Relaxed crystal structures

Ti3SbN (Cmcm), relaxed in r2SCAN:
{"group": "Cmcm", "cell": {"a": 3.266, "b": 11.089, "c": 8.194}, "sites": [["Ti", "4c", 0, 0.0373, 0.25], ["Ti", "8f", 0, 0.3831, 0.0435], ["Sb", "4c", 0, 0.7443, 0.25], ["N", "4a", 0, 0, 0]]}

Ti3SbN (Pm-3m), relaxed in r2SCAN:
{"group": "Pm-3m", "cell": {"a": 4.2}, "sites": [["Sb", "1a", 0, 0, 0], ["N", "1b", 0.5, 0.5, 0.5], ["Ti", "3c", 0, 0.5, 0.5]]}
